Relaxed crystal structures

Cu3CdSbS5 (P63/mmc), relaxed in r2SCAN+rVV10:
{"group": "P6_3/mmc", "cell": {"a": 7.607, "c": 7.977}, "sites": [["Cu", "6h", 0.8014, 0.6028, 0.25], ["Cd", "2a", 0, 0, 0], ["Sb", "2c", "1/3", "2/3", 0.25], ["S", "4f", "1/3", "2/3", 0.5673], ["S", "6h", 0.144, 0.288, 0.25]]}

Cu3CdSbS5 (C2221), relaxed in r2SCAN+rVV10:
{"group": "C222_1", "cell": {"a": 5.449, "b": 27.379, "c": 5.436}, "sites": [["Cd", "4b", 0, 0.9524, 0.25], ["Cu", "4b", 0, 0.1559, 0.25], ["Sb", "4b", 0, 0.3467, 0.25], ["Cu", "4b", 0, 0.5518, 0.25], ["Cu", "4b", 0, 0.7492, 0.25], ["S", "4a", 0.7087, 0, 0], ["S", "8c", 0.2505, 0.1041, 0.0358], ["S", "8c", 0.7614, 0.2052, 0.0083]]}

Cu3CdSbS5 (P21), relaxed in r2SCAN+rVV10:
{"group": "P2_1", "cell": {"a": 7.652, "b": 6.309, "c": 16.846, "beta": 96.54}, "sites": [["Cd", "2a", 0.8836, 0.4918, 0.0324], ["Cd", "2a", 0.3829, 0.49, 0.0337], ["S", "2a", 0.8875, 0.8827, 0.0529], ["S", "2a", 0.389, 0.882, 0.0522], ["Cu", "2a", 0.9237, -0.0063, 0.1824], ["Cu", "2a", 0.4176, -0.0072, 0.1818], ["S", "2a", 0.9065, 0.3528, 0.1794], ["S", "2a", 0.433, 0.3523, 0.1801], ["Sb", "2a", 0.185, 0.501, 0.2418], ["Cu", "2a", 0.6863, 0.502, 0.2438], ["S", "2a", 0.1867, 0.8853, 0.2456], ["S", "2a", 0.6843, 0.8616, 0.2371], ["Sb", "2a", 0.7181, -0.0056, 0.3725], ["Cu", "2a", 0.2188, 0.0018, 0.375], ["S", "2a", 0.7182, 0.3815, 0.3733], ["S", "2a", 0.2189, 0.364, 0.3765], ["Cu", "2a", 0.9823, 0.4986, 0.4339], ["Cu", "2a", 0.4844, 0.4986, 0.4339], ["S", "2a", 0.9955, 0.8606, 0.4395], ["S", "2a", 0.4744, 0.8607, 0.4395]]}

Cu3CdSbS5 (P-4), relaxed in r2SCAN+rVV10:
{"group": "P-4", "cell": {"a": 5.432, "c": 54.794}, "sites": [["Cu", "1a", 0, 0, 0], ["Cu", "1c", 0.5, 0.5, 0], ["Sb", "2g", 0, 0.5, 0.0478], ["Cu", "2g", 0, 0.5, 0.9522], ["Cu", "2e", 0, 0, 0.0955], ["Cu", "2f", 0.5, 0.5, 0.0956], ["Cu", "2g", 0, 0.5, 0.1433], ["Sb", "2g", 0, 0.5, 0.8567], ["Cu", "2e", 0, 0, 0.1911], ["Cu", "2f", 0.5, 0.5, 0.1911], ["Sb", "2g", 0, 0.5, 0.2388], ["Cu", "2g", 0, 0.5, 0.7611], ["Cu", "2e", 0, 0, 0.2865], ["Cu", "2f", 0.5, 0.5, 0.2868], ["Cu", "2g", 0, 0.5, 0.334], ["Sb", "2g", 0, 0.5, 0.6652], ["Cd", "2e", 0, 0, 0.3885], ["Cu", "2f", 0.5, 0.5, 0.3856], ["Cd", "2g", 0, 0.5, 0.4415], ["Cd", "2g", 0, 0.5, 0.5591], ["Cd", "1b", 0, 0, 0.5], ["Cd", "1d", 0.5, 0.5, 0.5], ["S", "4h", 0.2619, 0.2381, 0.0225], ["S", "4h", 0.2619, 0.7619, 0.0731], ["S", "4h", 0.2381, 0.2619, 0.118], ["S", "4h", 0.2383, 0.7382, 0.1686], ["S", "4h", 0.2617, 0.2381, 0.2136], ["S", "4h", 0.2617, 0.7608, 0.2641], ["S", "4h", 0.2388, 0.2594, 0.3091], ["S", "4h", 0.2533, 0.7189, 0.3596], ["S", "4h", 0.2701, 0.2743, 0.4117], ["S", "4h", 0.2507, 0.7522, 0.4706]]}

Cu3CdSbS5 (Pnma), relaxed in r2SCAN+rVV10:
{"group": "Pnma", "cell": {"a": 34.413, "b": 3.768, "c": 6.142}, "sites": [["Sb", "4c", 0.0269, 0.25, 0.2266], ["S", "4c", 0.0425, 0.25, 0.6162], ["Cu", "4c", 0.0746, 0.75, 0.7353], ["S", "4c", 0.0738, 0.75, 0.1113], ["Cu", "4c", 0.1366, 0.75, 0.2622], ["S", "4c", 0.1356, 0.75, 0.6206], ["Cu", "4c", 0.1628, 0.25, 0.7491], ["S", "4c", 0.1598, 0.25, 0.1152], ["Cd", "4c", 0.2291, 0.25, 0.2394], ["S", "4c", 0.2258, 0.25, 0.6487]]}

Cu3CdSbS5 (Pm), relaxed in r2SCAN+rVV10:
{"group": "Pm", "cell": {"a": 6.225, "b": 3.794, "c": 17.023, "beta": 97.88}, "sites": [["Sb", "1a", 0.792, 0, 0.0527], ["S", "1a", 0.4188, 0, 0.0863], ["Cu", "1b", 0.3242, 0.5, 0.1542], ["S", "1b", 0.9471, 0.5, 0.149], ["Cu", "1b", 0.8321, 0.5, 0.2709], ["S", "1b", 0.4797, 0.5, 0.2808], ["Cu", "1a", 0.3402, 0, 0.3153], ["S", "1a", 0.988, 0, 0.3261], ["Cu", "1a", 0.5874, 0, 0.4558], ["S", "1a", 0.9388, 0, 0.4452], ["Cu", "1b", 0.0891, 0.5, 0.5023], ["S", "1b", 0.4429, 0.5, 0.4881], ["Cd", "1b", 0.6063, 0.5, 0.6323], ["S", "1b", 1.0101, 0.5, 0.6272], ["Cd", "1a", 0.1566, 0, 0.7123], ["S", "1a", 0.5572, 0, 0.7245], ["Cu", "1a", 0.6915, 0, 0.8544], ["S", "1a", 0.0626, 0, 0.8571], ["Sb", "1b", 0.2217, 0.5, 0.9527], ["S", "1b", 0.5912, 0.5, 0.9179]]}

Cu3CdSbS5 (P3), relaxed in r2SCAN+rVV10:
{"group": "P3", "cell": {"a": 10.036, "c": 9.272}, "sites": [["Sb", "1a", 0, 0, 0.015], ["Cu", "3d", 0.1425, 0.4287, 0.0008], ["Cu", "3d", 0.8575, 0.5709, 0.0001], ["Cu", "3d", 0.4606, 0.0901, 0.3221], ["Sb", "3d", 0.7815, 0.9569, 0.313], ["Cd", "1c", "2/3", "1/3", 0.6702], ["Cu", "3d", 0.8156, 0.7711, 0.6605], ["Cd", "3d", 0.5021, 0.8985, 0.6705], ["S", "3d", 0.1481, 0.4361, 0.2465], ["S", "3d", 0.8551, 0.5545, 0.247], ["S", "1b", "1/3", "2/3", 0.5319], ["S", "3d", 0.4523, 0.0967, 0.5626], ["S", "3d", 0.7681, 0.9545, 0.5822], ["S", "1c", "2/3", "1/3", 0.9369], ["S", "3d", 0.8022, 0.7515, 0.9042], ["S", "3d", 0.5231, 0.9043, 0.9386]]}

Cu13Cd4Sb4S20 (P3), no spin, relaxed in r2SCAN+rVV10:
{"group": "P3", "cell": {"a": 10.042, "c": 9.367}, "sites": [["Sb", "1a", 0, 0, 0.015], ["Cu", "3d", 0.142, 0.428, -0.0028], ["Cu", "3d", 0.8561, 0.5715, 0.0009], ["Cu", "3d", 0.4662, 0.0934, 0.3247], ["Cu", "1b", "1/3", "2/3", 0.3206], ["Sb", "3d", 0.7831, 0.9603, 0.3177], ["Cd", "1c", "2/3", "1/3", 0.6731], ["Cu", "3d", 0.8169, 0.7718, 0.6621], ["Cd", "3d", 0.5107, 0.9133, 0.6774], ["S", "3d", 0.1441, 0.4346, 0.2431], ["S", "3d", 0.8547, 0.5561, 0.2461], ["S", "1b", "1/3", "2/3", 0.5591], ["S", "3d", 0.4519, 0.0988, 0.5626], ["S", "3d", 0.7669, 0.9535, 0.5828], ["S", "1c", "2/3", "1/3", 0.938], ["S", "3d", 0.803, 0.7531, 0.9039], ["S", "3d", 0.5241, 0.9053, 0.9408]]}

Cu3CdSbS5 (Pmn21), relaxed in r2SCAN+rVV10:
{"group": "Pmn2_1", "cell": {"a": 7.646, "b": 33.503, "c": 6.301}, "sites": [["Cd", "2a", 0, 0.0398, 0.99], ["Cd", "2a", 0.5, 0.0394, 0.9896], ["S", "2a", 0, 0.0332, 0.3876], ["S", "2a", 0.5, 0.033, 0.3876], ["Cd", "4b", 0.2501, 0.0753, 0.5048], ["S", "4b", 0.2507, 0.0841, 0.8955], ["Cu", "4b", 0.2473, 0.1489, 1.0032], ["S", "4b", 0.2633, 0.1482, 0.3629], ["Sb", "2a", 0, 0.1791, 0.5124], ["Cu", "2a", 0.5, 0.1803, 0.5127], ["S", "2a", 0, 0.1808, 0.8966], ["S", "2a", 0.5, 0.1766, 0.8725], ["Sb", "2a", 0.5, 0.2443, 1.0047], ["Cu", "2a", 0, 0.2454, 0.0129], ["S", "2a", 0.5, 0.2449, 0.392], ["S", "2a", 0, 0.2464, 0.3751], ["Cu", "4b", 0.251, 0.2752, 0.5094], ["S", "4b", 0.239, 0.2777, 0.8717], ["Cu", "4b", 0.248, 0.3409, 1.0101], ["S", "4b", 0.2609, 0.3386, 0.372], ["Sb", "2a", 0, 0.3718, 0.507], ["Cu", "2a", 0.5, 0.3714, 0.511], ["S", "2a", 0, 0.3717, 0.8941], ["S", "2a", 0.5, 0.3689, 0.8737], ["Sb", "2a", 0.5, 0.4364, 1.0067], ["Cu", "2a", 0, 0.4365, 0.0114], ["S", "2a", 0.5, 0.4364, 0.3939], ["S", "2a", 0, 0.4394, 0.3738], ["Cu", "4b", 0.2524, 0.4673, 0.5098], ["S", "4b", 0.2384, 0.4694, 0.8718]]}

Cu3CdSbS5 (C222), relaxed in r2SCAN+rVV10:
{"group": "C222", "cell": {"a": 5.436, "b": 82.185, "c": 5.43}, "sites": [["Cu", "2a", 0, 0, 0], ["Cu", "2c", 0.5, 0, 0.5], ["Cu", "4g", 0, 0.0637, 0], ["Cu", "4g", 0, 0.1275, 0], ["Cu", "4g", 0, 0.1933, 0], ["Cu", "4g", 0, 0.341, 0], ["Cu", "4g", 0, 0.4679, 0], ["Cu", "4h", 0, 0.0955, 0.5], ["Cu", "4h", 0, 0.3727, 0.5], ["Cu", "4h", 0, 0.4364, 0.5], ["Cd", "4g", 0, 0.2691, 0], ["Cd", "4h", 0, 0.2299, 0.5], ["Cd", "4h", 0, 0.3047, 0.5], ["Sb", "4g", 0, 0.4045, 0], ["Sb", "4h", 0, 0.0316, 0.5], ["Sb", "4h", 0, 0.1595, 0.5], ["S", "4k", 0.25, 0.25, 0.7426], ["S", "8l", 0.2311, 0.2108, 0.2239], ["S", "8l", 0.2353, 0.485, 0.2353], ["S", "8l", 0.2385, 0.0787, 0.2618], ["S", "8l", 0.2383, 0.1124, 0.739], ["S", "8l", 0.2389, 0.3576, 0.2405], ["S", "8l", 0.2393, 0.4513, 0.7609], ["S", "8l", 0.2466, 0.176, 0.7807]]}
